Relaxed structures from a DFT study of these cases:
- the reaction SiMe3(NHSiMe3) → hmds* + H* (by N-H scission, opening one of the surface's Si-O bonds; SiMe3(NHSiMe3) = hexamethyldisilazane) on amorphous SiO2 with 4.1 OH per nm²
- the reaction O-H* + SiMe3(NHSiMe3) → O-SiMe3* + SiMe3(NH2) (SiMe3(NHSiMe3) = hexamethyldisilazane) on amorphous SiO2 with 4.1 OH per nm²
- hexamethyldisilazane adsorbed on amorphous SiO2 with 4.1 OH per nm²

They can include metastable forms and reference structures, such as a clean host or a free molecule. Learned potentials proposed many of the starting structures, and made any amorphous part.

A slab (C6H31NO60Si31), relaxed in r2SCAN+rVV10 with the first 34 atoms held:
129
Lattice="12.0481 0 0 -0.1842 12.0409 0 0 0 32.5" pbc="T T F"
H 6.495 8.504 6
H 1.397 2.37 6.221
H 5.891 4.253 6.189
H 11.44 11.547 6.236
O 0.269 11.59 6.618
O 0.771 2.226 6.933
O 8.161 3.645 7.092
H 10.634 4.226 7.212
Si 6.606 3.958 7.436
Si 6.571 8.685 7.449
Si 0.771 0.764 7.654
O 7.192 10.182 7.744
H 2.94 4.14 7.884
Si 9.444 3.98 8.027
O 5.941 2.668 8.148
O 7.549 7.546 8.092
O 5.076 8.57 8.086
O 2.237 0.405 8.21
O 6.488 5.182 8.481
O 9.145 0.083 8.704
O 11.695 0.874 8.784
O 9.067 5.368 8.81
O 3.884 10.753 8.875
O 9.703 2.679 8.951
Si 7.654 6.183 8.968
Si 7.948 10.878 9
Si 3.326 0.06 9.346
Si 10.2 1.178 9.301
Si 4.285 9.267 9.312
O 8.806 9.659 9.647
O 2.968 8.441 9.835
O 6.863 11.426 10.101
O 5.329 9.28 10.562
O 2.308 11.819 10.685
Si 3.018 4.296 9.327
O 3.021 5.892 9.455
O 4.472 1.163 9.66
Si 5.366 2.513 9.67
O 4.384 3.744 9.99
O 1.802 3.593 10.139
O 7.319 6.421 10.534
Si 2.851 7.019 10.568
O 6.53 2.614 10.809
O 10.352 1.101 10.904
Si 9.194 9.47 11.215
O 1.403 6.782 11.263
O 11.723 3.291 11.539
O 10.677 9.998 11.502
O 4.132 7.028 11.577
Si 1.292 3.315 11.652
O 9 7.958 11.713
Si 7.105 11.491 11.705
O 9.037 3.181 11.78
Si 10.451 2.374 11.911
Si 4.962 8.398 11.911
O 7.969 0.858 12.046
Si 7.606 2.431 12.013
Si 7.657 7.076 11.966
Si 2.005 0.281 12.139
O 8.174 10.357 12.105
O 1.933 1.914 12.199
O 0.331 11.779 12.379
O 6.407 7.989 12.495
O 1.702 4.574 12.625
Si 1.179 6.122 12.734
O 5.861 11.323 12.723
O 3.972 9.258 12.849
Si 11.418 10.573 12.816
O 7.953 6.035 13.157
O 2.76 11.624 13.267
O 10.737 1.842 13.403
O 11.729 6.133 13.354
O 0.209 9.317 13.384
O 7.118 2.756 13.521
O 1.971 7.188 13.689
O 10.351 11.229 13.879
Si 3.368 10.277 13.953
Si 1.169 8.448 14.369
H 7.986 10.334 14.403
Si 5.954 11.268 14.375
Si 10.308 0.71 14.463
H 2.518 3.149 14.47
Si 8.285 6.406 14.719
O 9.735 7.155 14.747
O 8.773 1.002 14.847
O 7.132 10.243 14.842
Si 7.374 1.866 14.883
Si 11.228 6.556 14.87
O 2.277 9.501 14.879
O 4.568 10.683 14.938
O 6.248 0.714 14.956
H 4.065 2.809 15.243
H 7.025 8.238 15.157
H 2.73 1.676 15.426
C 2.981 2.739 15.367
O 7.144 7.309 15.397
O 0.173 7.738 15.435
O 8.436 5.03 15.575
O 11.291 0.91 15.748
O 11.146 5.285 15.847
H 9.361 4.876 15.855
H 2.402 5.903 15.861
H 7.562 3.693 16.086
O 7.225 2.778 16.183
H 11.864 4.68 16.231
H 11.399 0.164 16.342
H 0.378 2.68 16.465
H 3.907 5.641 16.731
C 2.828 5.471 16.769
Si 2.451 3.651 16.9
N 0.693 3.458 17.046
H 9.753 2.78 17.456
H 2.432 6.032 17.619
H 9.705 4.461 18.007
H 4.46 3.083 18.171
C 3.392 2.927 18.346
C 10.045 3.457 18.264
H 3.232 1.85 18.427
Si 11.882 3.413 18.588
H 11.997 0.96 18.952
H 0.114 5.833 19.005
H 9.493 3.145 19.154
H 3.146 3.379 19.308
C 0.212 1.846 19.537
C 0.342 4.92 19.561
H 1.264 1.761 19.81
H 1.406 4.932 19.805
H 11.671 1.809 20.457
H 11.838 4.961 20.503

A slab (C6H31NO60Si31), relaxed in r2SCAN+rVV10 with the first 34 atoms held:
129
Lattice="12.0481 0 0 -0.1842 12.0409 0 0 0 32.5" pbc="T T F"
H 6.495 8.504 6
H 1.397 2.37 6.221
H 5.891 4.253 6.189
H 11.44 11.547 6.236
O 0.269 11.59 6.618
O 0.771 2.226 6.933
O 8.161 3.645 7.092
H 10.634 4.226 7.212
Si 6.606 3.958 7.436
Si 6.571 8.685 7.449
Si 0.771 0.764 7.654
O 7.192 10.182 7.744
H 2.94 4.14 7.884
Si 9.444 3.98 8.027
O 5.941 2.668 8.148
O 7.549 7.546 8.092
O 5.076 8.57 8.086
O 2.237 0.405 8.21
O 6.488 5.182 8.481
O 9.145 0.083 8.704
O 11.695 0.874 8.784
O 9.067 5.368 8.81
O 3.884 10.753 8.875
O 9.703 2.679 8.951
Si 7.654 6.183 8.968
Si 7.948 10.878 9
Si 3.326 0.06 9.346
Si 10.2 1.178 9.301
Si 4.285 9.267 9.312
O 8.806 9.659 9.647
O 2.968 8.441 9.835
O 6.863 11.426 10.101
O 5.329 9.28 10.562
O 2.308 11.819 10.685
Si 3.019 4.297 9.327
O 3.025 5.893 9.453
O 4.472 1.162 9.659
Si 5.366 2.513 9.669
O 4.384 3.743 9.991
O 1.803 3.597 10.14
O 7.319 6.421 10.534
Si 2.853 7.018 10.567
O 6.532 2.615 10.807
O 10.351 1.101 10.904
Si 9.193 9.47 11.215
O 1.404 6.777 11.26
O 11.725 3.291 11.538
O 10.677 9.999 11.503
O 4.133 7.028 11.576
Si 1.293 3.316 11.653
O 8.999 7.959 11.714
Si 7.104 11.491 11.704
O 9.038 3.181 11.781
Si 10.452 2.374 11.911
Si 4.962 8.399 11.911
O 7.967 0.858 12.047
Si 7.606 2.432 12.013
Si 7.657 7.077 11.966
Si 2.005 0.281 12.139
O 8.174 10.358 12.105
O 1.935 1.915 12.197
O 0.33 11.781 12.379
O 6.407 7.99 12.495
O 1.702 4.572 12.629
Si 1.179 6.121 12.733
O 5.86 11.322 12.722
O 3.971 9.258 12.849
Si 11.418 10.575 12.817
O 7.951 6.035 13.156
O 2.76 11.623 13.267
O 10.74 1.843 13.404
O 11.729 6.13 13.354
O 0.209 9.319 13.385
O 7.113 2.759 13.517
O 1.97 7.19 13.684
O 10.351 11.231 13.881
Si 3.368 10.276 13.954
Si 1.169 8.447 14.367
H 7.983 10.327 14.388
Si 5.954 11.268 14.374
Si 10.306 0.713 14.465
H 2.45 3.028 14.501
Si 8.285 6.405 14.718
O 9.735 7.154 14.744
O 8.771 1.011 14.844
O 7.134 10.246 14.841
Si 7.37 1.869 14.88
Si 11.227 6.555 14.868
O 2.277 9.501 14.879
O 4.568 10.683 14.938
O 6.246 0.714 14.952
H 4.038 2.808 15.234
H 7.024 8.236 15.16
C 2.964 2.689 15.4
O 7.144 7.306 15.399
O 0.174 7.736 15.433
H 2.773 1.618 15.519
O 8.437 5.028 15.573
O 11.283 0.911 15.754
O 11.142 5.285 15.848
H 2.424 5.854 15.775
H 9.363 4.876 15.852
H 7.558 3.694 16.087
O 7.214 2.781 16.18
H 11.856 4.672 16.228
H 11.432 0.149 16.316
H 0.358 2.667 16.473
C 2.801 5.463 16.722
H 3.879 5.641 16.737
Si 2.43 3.645 16.905
N 0.672 3.451 17.048
H 9.749 2.745 17.429
H 2.353 6.052 17.526
H 9.653 4.422 17.983
H 4.432 3.127 18.209
C 10.016 3.426 18.241
C 3.363 2.972 18.378
H 3.207 1.897 18.494
Si 11.85 3.428 18.584
H 0.032 5.863 18.929
H -0.005 0.989 19.008
H 9.462 3.099 19.124
H 3.105 3.455 19.322
C 0.273 4.973 19.516
C 0.202 1.896 19.582
H 1.334 5.014 19.768
H 1.245 1.858 19.897
H 11.627 1.858 20.479
H 11.76 5.033 20.452

A slab (C6H31NO60Si31), relaxed in r2SCAN+rVV10 with the first 34 atoms held:
129
Lattice="12.0481 0 0 -0.1842 12.0409 0 0 0 32.5" pbc="T T F"
H 6.495 8.504 6
H 1.397 2.37 6.221
H 5.891 4.253 6.189
H 11.44 11.547 6.236
O 0.269 11.59 6.618
O 0.771 2.226 6.933
O 8.161 3.645 7.092
H 10.634 4.226 7.212
Si 6.606 3.958 7.436
Si 6.571 8.685 7.449
Si 0.771 0.764 7.654
O 7.192 10.182 7.744
H 2.94 4.14 7.884
Si 9.444 3.98 8.027
O 5.941 2.668 8.148
O 7.549 7.546 8.092
O 5.076 8.57 8.086
O 2.237 0.405 8.21
O 6.488 5.182 8.481
O 9.145 0.083 8.704
O 11.695 0.874 8.784
O 9.067 5.368 8.81
O 3.884 10.753 8.875
O 9.703 2.679 8.951
Si 7.654 6.183 8.968
Si 7.948 10.878 9
Si 3.326 0.06 9.346
Si 10.2 1.178 9.301
Si 4.285 9.267 9.312
O 8.806 9.659 9.647
O 2.968 8.441 9.835
O 6.863 11.426 10.101
O 5.329 9.28 10.562
O 2.308 11.819 10.685
Si 3.019 4.296 9.326
O 3.023 5.892 9.453
O 4.472 1.163 9.66
Si 5.366 2.513 9.669
O 4.384 3.744 9.99
O 1.803 3.594 10.139
O 7.319 6.42 10.534
Si 2.852 7.018 10.567
O 6.53 2.614 10.807
O 10.352 1.101 10.904
Si 9.192 9.47 11.216
O 1.402 6.779 11.259
O 11.724 3.292 11.536
O 10.675 10 11.506
O 4.132 7.028 11.576
Si 1.292 3.315 11.651
O 8.999 7.958 11.714
Si 7.104 11.491 11.705
O 9.037 3.182 11.781
Si 10.452 2.375 11.91
Si 4.962 8.398 11.911
O 7.968 0.858 12.046
Si 7.605 2.431 12.012
Si 7.657 7.076 11.967
Si 2.004 0.281 12.139
O 8.171 10.356 12.106
O 1.933 1.914 12.199
O 0.329 11.78 12.378
O 6.406 7.988 12.495
O 1.701 4.573 12.626
Si 1.177 6.122 12.731
O 5.859 11.326 12.723
O 3.971 9.258 12.849
Si 11.415 10.577 12.82
O 7.952 6.035 13.157
O 2.758 11.622 13.267
O 10.738 1.845 13.403
O 11.727 6.131 13.35
O 0.205 9.32 13.39
O 7.113 2.757 13.518
O 1.968 7.189 13.683
O 10.348 11.237 13.88
Si 3.367 10.275 13.953
Si 1.167 8.447 14.368
H 7.982 10.335 14.394
Si 5.951 11.27 14.374
Si 10.302 0.718 14.464
H 2.53 3.123 14.464
Si 8.284 6.407 14.72
O 9.735 7.153 14.747
O 8.763 1.002 14.843
O 7.132 10.248 14.842
Si 7.367 1.867 14.88
Si 11.228 6.553 14.867
O 2.278 9.497 14.879
O 4.566 10.682 14.938
O 6.24 0.716 14.955
H 4.103 2.864 15.219
H 7.024 8.242 15.154
H 2.822 1.677 15.441
C 3.025 2.749 15.36
O 7.144 7.312 15.396
O 0.175 7.731 15.434
O 8.432 5.033 15.579
O 11.281 0.933 15.749
O 11.147 5.28 15.843
H 9.356 4.874 15.856
H 2.411 5.912 15.851
H 7.559 3.695 16.083
O 7.219 2.781 16.18
H 11.871 4.676 16.215
H 11.261 0.27 16.442
H 0.41 2.676 16.43
H 3.916 5.659 16.724
C 2.838 5.482 16.759
Si 2.475 3.659 16.888
N 0.718 3.45 17.021
H 9.786 2.774 17.378
H 2.437 6.038 17.61
H 9.71 4.428 18.001
H 4.478 3.096 18.172
C 10.061 3.417 18.218
C 3.408 2.944 18.342
H 3.246 1.867 18.428
Si 11.897 3.391 18.555
H 0.01 0.934 18.917
H 0.103 5.811 18.977
H 9.504 3.061 19.089
H 3.158 3.402 19.301
C 0.239 1.826 19.507
C 0.331 4.901 19.537
H 1.286 1.764 19.803
H 1.39 4.923 19.798
H 11.679 1.776 20.414
H 11.811 4.937 20.47

A slab (C6H31NO60Si31), relaxed in r2SCAN+rVV10 with the first 34 atoms held:
129
Lattice="12.0481 0 0 -0.1842 12.0409 0 0 0 32.5" pbc="T T F"
H 6.495 8.504 6
H 1.397 2.37 6.221
H 5.891 4.253 6.189
H 11.44 11.547 6.236
O 0.269 11.59 6.618
O 0.771 2.226 6.933
O 8.161 3.645 7.092
H 10.634 4.226 7.212
Si 6.606 3.958 7.436
Si 6.571 8.685 7.449
Si 0.771 0.764 7.654
O 7.192 10.182 7.744
H 2.94 4.14 7.884
Si 9.444 3.98 8.027
O 5.941 2.668 8.148
O 7.549 7.546 8.092
O 5.076 8.57 8.086
O 2.237 0.405 8.21
O 6.488 5.182 8.481
O 9.145 0.083 8.704
O 11.695 0.874 8.784
O 9.067 5.368 8.81
O 3.884 10.753 8.875
O 9.703 2.679 8.951
Si 7.654 6.183 8.968
Si 7.948 10.878 9
Si 3.326 0.06 9.346
Si 10.2 1.178 9.301
Si 4.285 9.267 9.312
O 8.806 9.659 9.647
O 2.968 8.441 9.835
O 6.863 11.426 10.101
O 5.329 9.28 10.562
O 2.308 11.819 10.685
Si 3.006 4.298 9.328
O 3.016 5.894 9.457
O 4.474 1.161 9.66
Si 5.362 2.515 9.669
O 4.37 3.739 9.991
O 1.782 3.612 10.142
O 7.335 6.423 10.54
Si 2.851 7.021 10.57
O 6.527 2.628 10.805
O 10.351 1.1 10.904
Si 9.205 9.479 11.211
O 1.404 6.795 11.273
O 10.691 10.017 11.465
O 11.725 3.278 11.582
O 4.135 7.026 11.576
Si 1.295 3.323 11.664
O 9.011 7.969 11.726
Si 7.108 11.489 11.704
O 9.038 3.178 11.794
Si 10.448 2.357 11.933
Si 4.964 8.397 11.909
O 7.955 0.864 12.041
Si 7.6 2.437 12.011
Si 7.669 7.083 11.972
Si 2.021 0.298 12.138
O 8.185 10.363 12.1
O 1.964 1.929 12.184
O 0.348 11.797 12.396
O 6.408 7.983 12.499
O 1.706 4.588 12.629
Si 1.186 6.135 12.744
O 5.87 11.306 12.728
O 3.969 9.26 12.84
Si 11.425 10.582 12.789
O 7.976 6.049 13.174
O 0.22 9.311 13.323
O 2.804 11.658 13.253
O 10.709 1.809 13.423
O 11.737 6.147 13.375
O 7.099 2.763 13.516
O 1.976 7.201 13.702
O 10.334 11.205 13.837
Si 3.381 10.297 13.936
Si 1.177 8.487 14.34
Si 5.96 11.261 14.379
Si 10.269 0.657 14.472
H 3.475 5.128 14.455
H 8.022 10.389 14.494
Si 8.303 6.399 14.737
O 8.723 0.969 14.813
H 2.584 2.776 14.773
O 9.762 7.108 14.817
O 2.267 9.552 14.848
O 6.204 0.718 14.944
Si 7.347 1.854 14.867
H 0.83 2.92 14.883
Si 11.28 6.591 14.894
O 7.143 10.253 14.867
O 4.582 10.655 14.938
H 5.039 5.759 14.973
H 1.611 1.373 15.221
H 4.655 4.058 15.222
C 4.232 5.067 15.235
H 7.064 8.246 15.177
C 1.708 2.455 15.338
O 7.169 7.313 15.416
O 0.179 7.813 15.426
O 8.431 5.013 15.591
O 11.177 0.655 15.804
O 11.365 5.335 15.923
H 9.308 4.878 15.978
H 7.519 3.679 16.078
O 7.221 2.755 16.182
H 0.2 5.123 16.293
H 11.175 1.417 16.387
H 3.998 7.944 16.672
H 2.267 7.607 16.798
Si 3.607 5.505 16.937
Si 1.903 2.903 17.134
H 4.251 2.085 17.224
N 2.091 4.645 17.244
C 3.25 7.323 17.17
H 3.114 0.863 17.777
C 3.344 1.932 17.815
H 11.518 2.999 17.75
H 5.325 4.039 18.025
H 5.802 5.736 17.996
C 0.368 2.505 18.139
H 1.675 4.999 18.102
H 0.189 1.429 18.192
C 4.956 5.058 18.154
H 3.28 7.576 18.233
H 3.572 2.191 18.851
H 0.487 2.85 19.17
H 4.631 5.177 19.191

A slab (C6H31NO60Si31), relaxed in r2SCAN+rVV10 with the first 34 atoms held:
129
Lattice="12.0481 0 0 -0.1842 12.0409 0 0 0 32.5" pbc="T T F"
H 6.495 8.504 6
H 1.397 2.37 6.221
H 5.891 4.253 6.189
H 11.44 11.547 6.236
O 0.269 11.59 6.618
O 0.771 2.226 6.933
O 8.161 3.645 7.092
H 10.634 4.226 7.212
Si 6.606 3.958 7.436
Si 6.571 8.685 7.449
Si 0.771 0.764 7.654
O 7.192 10.182 7.744
H 2.94 4.14 7.884
Si 9.444 3.98 8.027
O 5.941 2.668 8.148
O 7.549 7.546 8.092
O 5.076 8.57 8.086
O 2.237 0.405 8.21
O 6.488 5.182 8.481
O 9.145 0.083 8.704
O 11.695 0.874 8.784
O 9.067 5.368 8.81
O 3.884 10.753 8.875
O 9.703 2.679 8.951
Si 7.654 6.183 8.968
Si 7.948 10.878 9
Si 3.326 0.06 9.346
Si 10.2 1.178 9.301
Si 4.285 9.267 9.312
O 8.806 9.659 9.647
O 2.968 8.441 9.835
O 6.863 11.426 10.101
O 5.329 9.28 10.562
O 2.308 11.819 10.685
Si 3.015 4.296 9.331
O 3.008 5.892 9.462
O 4.47 1.166 9.662
Si 5.366 2.517 9.669
O 4.385 3.749 9.988
O 1.809 3.595 10.161
O 7.32 6.419 10.536
Si 2.85 7.021 10.575
O 6.533 2.63 10.804
O 10.353 1.088 10.901
Si 9.197 9.472 11.215
O 1.41 6.787 11.289
O 10.684 9.997 11.496
O 11.735 3.264 11.557
O 4.135 7.03 11.578
Si 1.3 3.311 11.675
O 9.001 7.958 11.712
Si 7.11 11.49 11.705
O 9.054 3.177 11.772
Si 10.458 2.35 11.921
Si 4.963 8.401 11.911
O 7.964 0.864 12.026
Si 7.617 2.437 11.998
Si 7.655 7.082 11.965
Si 2.016 0.286 12.14
O 8.183 10.363 12.104
O 1.962 1.92 12.227
O 0.338 11.794 12.368
O 6.409 8 12.49
O 1.683 4.573 12.655
O 5.869 11.325 12.731
Si 1.177 6.124 12.757
Si 11.436 10.577 12.801
O 3.971 9.256 12.853
O 7.933 6.047 13.169
O 0.256 9.32 13.335
O 2.767 11.625 13.267
O 10.727 1.81 13.41
O 11.714 6.156 13.362
O 7.146 2.762 13.512
O 1.969 7.177 13.726
H 4.191 4.092 13.906
O 10.397 11.216 13.89
Si 3.374 10.279 13.956
H 4.379 5.824 14.227
Si 1.176 8.465 14.362
Si 5.954 11.288 14.382
Si 10.304 0.684 14.493
H 5.702 4.708 14.559
C 4.617 4.823 14.599
H 8.03 10.475 14.631
Si 8.232 6.472 14.724
O 9.69 7.211 14.732
O 8.738 0.916 14.79
Si 11.182 6.635 14.844
O 6.221 0.745 14.947
Si 7.397 1.848 14.855
O 2.286 9.507 14.888
O 7.123 10.273 14.884
O 4.572 10.687 14.939
H 7.028 8.348 15.141
O 7.1 7.407 15.363
O 0.142 7.79 15.418
H 1.686 4.062 15.47
O 8.359 5.124 15.633
H 2.553 0.743 15.74
O 11.078 0.887 15.886
O 11.082 5.373 15.867
H 12.024 0.733 15.974
H 7.608 3.705 16.037
H 9.267 4.972 15.951
H 11.899 4.937 16.142
H 1.83 5.744 16.051
O 7.334 2.77 16.161
Si 3.962 4.578 16.331
C 2.081 4.702 16.265
H 1.43 1.896 16.491
C 2.149 1.096 16.693
H 5.371 2.807 16.816
N 4.383 3.018 16.929
H 4.337 6.934 17.036
H 1.638 0.27 17.197
H 1.626 4.427 17.221
H 4.951 12.003 17.308
C 4.599 5.947 17.428
H 5.689 5.911 17.495
Si 3.527 1.786 17.778
C 4.729 0.429 18.207
H 4.198 5.86 18.441
H 5.566 0.819 18.792
H 4.061 11.689 18.797
H 2.032 3.247 19.163
C 2.734 2.431 19.348
H 2.183 1.639 19.861
H 3.496 2.806 20.035

A slab (C6H31NO60Si31), relaxed in r2SCAN+rVV10 with the first 34 atoms held:
129
Lattice="12.0481 0 0 -0.1842 12.0409 0 0 0 32.5" pbc="T T F"
H 6.495 8.504 6
H 1.397 2.37 6.221
H 5.891 4.253 6.189
H 11.44 11.547 6.236
O 0.269 11.59 6.618
O 0.771 2.226 6.933
O 8.161 3.645 7.092
H 10.634 4.226 7.212
Si 6.606 3.958 7.436
Si 6.571 8.685 7.449
Si 0.771 0.764 7.654
O 7.192 10.182 7.744
H 2.94 4.14 7.884
Si 9.444 3.98 8.027
O 5.941 2.668 8.148
O 7.549 7.546 8.092
O 5.076 8.57 8.086
O 2.237 0.405 8.21
O 6.488 5.182 8.481
O 9.145 0.083 8.704
O 11.695 0.874 8.784
O 9.067 5.368 8.81
O 3.884 10.753 8.875
O 9.703 2.679 8.951
Si 7.654 6.183 8.968
Si 7.948 10.878 9
Si 3.326 0.06 9.346
Si 10.2 1.178 9.301
Si 4.285 9.267 9.312
O 8.806 9.659 9.647
O 2.968 8.441 9.835
O 6.863 11.426 10.101
O 5.329 9.28 10.562
O 2.308 11.819 10.685
Si 3.008 4.286 9.329
O 2.995 5.882 9.464
O 4.473 1.162 9.661
Si 5.364 2.515 9.668
O 4.378 3.743 9.991
O 1.796 3.566 10.134
O 7.321 6.418 10.537
Si 2.846 7.02 10.568
O 6.535 2.623 10.799
O 10.349 1.092 10.904
Si 9.198 9.471 11.215
O 1.397 6.808 11.271
O 10.686 9.988 11.502
O 11.734 3.263 11.575
O 4.132 7.024 11.571
Si 1.304 3.301 11.658
O 8.995 7.961 11.717
Si 7.105 11.491 11.703
O 9.046 3.173 11.793
Si 10.454 2.349 11.931
Si 4.955 8.397 11.908
O 7.957 0.862 12.048
Si 7.606 2.437 12.006
Si 7.649 7.083 11.967
Si 2.014 0.274 12.145
O 8.181 10.364 12.103
O 1.959 1.909 12.212
O 0.338 11.776 12.384
O 6.401 7.998 12.491
O 1.721 4.582 12.596
Si 1.188 6.121 12.73
O 5.859 11.318 12.719
O 3.959 9.251 12.844
Si 11.424 10.568 12.818
O 7.934 6.057 13.176
O 11.731 6.108 13.347
O 2.77 11.619 13.275
O 10.716 1.806 13.423
O 0.22 9.311 13.384
O 7.101 2.772 13.508
O 1.968 7.171 13.707
O 10.345 11.22 13.865
Si 3.369 10.266 13.959
H 3.867 4.95 14.428
Si 1.174 8.443 14.376
H 8.015 10.411 14.419
Si 5.95 11.278 14.369
Si 10.265 0.674 14.487
H 2.183 2.72 14.635
H 5.585 4.739 14.717
Si 8.251 6.475 14.728
O 9.729 7.167 14.749
O 8.721 0.989 14.831
H 4.882 6.361 14.758
Si 11.214 6.573 14.837
O 7.158 10.294 14.847
O 6.196 0.735 14.94
Si 7.34 1.872 14.863
O 2.287 9.487 14.889
O 4.584 10.654 14.935
C 4.707 5.316 15.025
H 7.109 8.401 15.137
H 1.643 4.214 15.348
H 0.601 2.75 15.397
O 7.167 7.462 15.371
O 0.162 7.727 15.426
C 1.626 3.126 15.481
O 8.343 5.118 15.627
O 11.168 0.743 15.828
H 11.843 4.637 15.829
O 11.124 5.282 15.831
H 9.247 4.947 15.94
H 7.503 3.724 16.043
O 7.229 2.791 16.167
H 3.508 0.544 16.342
H 10.831 1.228 16.583
H 1.974 5.977 16.734
H 1.855 0.25 16.896
Si 4.347 5.123 16.856
H 3.134 7.259 17.038
C 2.771 0.808 17.105
Si 2.451 2.644 17.101
N 3.954 3.475 17.237
H 4.768 2.873 17.295
C 2.888 6.221 17.281
H 6.158 6.631 17.623
H 6.631 4.948 17.828
C 5.795 5.643 17.909
H 3.157 0.467 18.069
H 2.655 6.18 18.347
H 0.346 2.522 18.423
H 0.998 4.163 18.448
C 1.27 3.105 18.482
H 5.493 5.672 18.958
H 1.715 2.914 19.461

A slab (C3H20O60Si30), relaxed in r2SCAN+rVV10 with the first 34 atoms held:
113
Lattice="12.0481 0 0 -0.1842 12.0409 0 0 0 32.5" pbc="T T F"
H 6.495 8.504 6
H 1.397 2.37 6.221
H 5.891 4.253 6.189
H 11.44 11.547 6.236
O 0.269 11.591 6.618
O 0.771 2.226 6.933
O 8.161 3.645 7.092
H 10.633 4.226 7.212
Si 6.606 3.958 7.436
Si 6.571 8.685 7.449
Si 0.771 0.764 7.654
O 7.192 10.182 7.744
H 2.94 4.14 7.884
Si 9.444 3.98 8.027
O 5.941 2.668 8.148
O 7.549 7.546 8.092
O 5.076 8.57 8.086
O 2.237 0.405 8.21
O 6.488 5.182 8.481
O 9.145 0.083 8.704
O 11.695 0.874 8.784
O 9.067 5.368 8.81
O 3.884 10.753 8.875
O 9.703 2.679 8.951
Si 7.654 6.183 8.968
Si 7.948 10.878 9.001
Si 3.326 0.06 9.347
Si 10.2 1.178 9.301
Si 4.285 9.267 9.312
O 8.806 9.659 9.647
O 2.968 8.441 9.835
O 6.863 11.426 10.101
O 5.329 9.28 10.562
O 2.308 11.819 10.685
Si 3.014 4.297 9.33
O 3.01 5.892 9.458
O 4.471 1.165 9.661
Si 5.363 2.516 9.668
O 4.386 3.751 9.987
O 1.811 3.586 10.154
O 7.313 6.422 10.532
Si 2.849 7.02 10.574
O 6.521 2.621 10.818
O 10.338 1.09 10.903
Si 9.201 9.468 11.214
O 1.408 6.783 11.28
O 11.731 3.269 11.539
O 10.687 9.987 11.501
O 4.138 7.027 11.573
Si 1.299 3.31 11.67
O 8.996 7.958 11.711
Si 7.107 11.484 11.703
O 9.039 3.181 11.756
Si 10.45 2.366 11.904
Si 4.96 8.4 11.911
Si 7.611 2.44 12.006
Si 7.651 7.08 11.963
Si 2.006 0.278 12.142
O 7.943 0.861 12.069
O 8.189 10.366 12.103
O 1.947 1.912 12.22
O 0.327 11.785 12.37
O 6.408 8 12.493
O 1.689 4.57 12.642
O 5.859 11.292 12.712
Si 1.171 6.12 12.75
Si 11.433 10.564 12.813
O 3.968 9.254 12.853
O 7.932 6.032 13.15
O 11.71 6.156 13.341
O 2.757 11.614 13.269
O 10.702 1.835 13.399
O 0.242 9.316 13.366
O 7.167 2.78 13.534
O 1.969 7.17 13.716
O 10.363 11.215 13.875
Si 3.359 10.267 13.96
Si 1.169 8.439 14.378
Si 5.95 11.251 14.359
Si 10.338 0.685 14.471
H 8.005 10.357 14.462
Si 8.26 6.417 14.712
O 9.701 7.175 14.731
Si 7.409 1.828 14.843
O 6.248 0.717 14.905
O 8.793 0.968 14.875
Si 11.197 6.577 14.856
O 2.283 9.487 14.892
O 7.132 10.252 14.861
O 4.567 10.681 14.937
H 7.02 8.261 15.161
O 7.117 7.325 15.385
O 0.146 7.747 15.425
O 8.499 5.075 15.581
O 11.322 0.781 15.75
H 7.856 4.351 15.682
O 11.238 5.297 15.842
H 10.348 4.932 15.975
H 11.522 1.65 16.104
O 7.303 2.785 16.132
H 7.116 0.113 17.756
H 9.709 1.681 17.772
Si 7.407 2.569 17.8
H 5.556 0.927 17.887
H 9.719 3.452 17.905
C 6.595 0.954 18.221
C 9.215 2.54 18.233
H 5.49 4.06 18.235
H 7.004 4.966 18.213
C 6.539 4.032 18.535
H 6.606 0.79 19.301
H 9.357 2.459 19.313
H 6.574 4.002 19.626
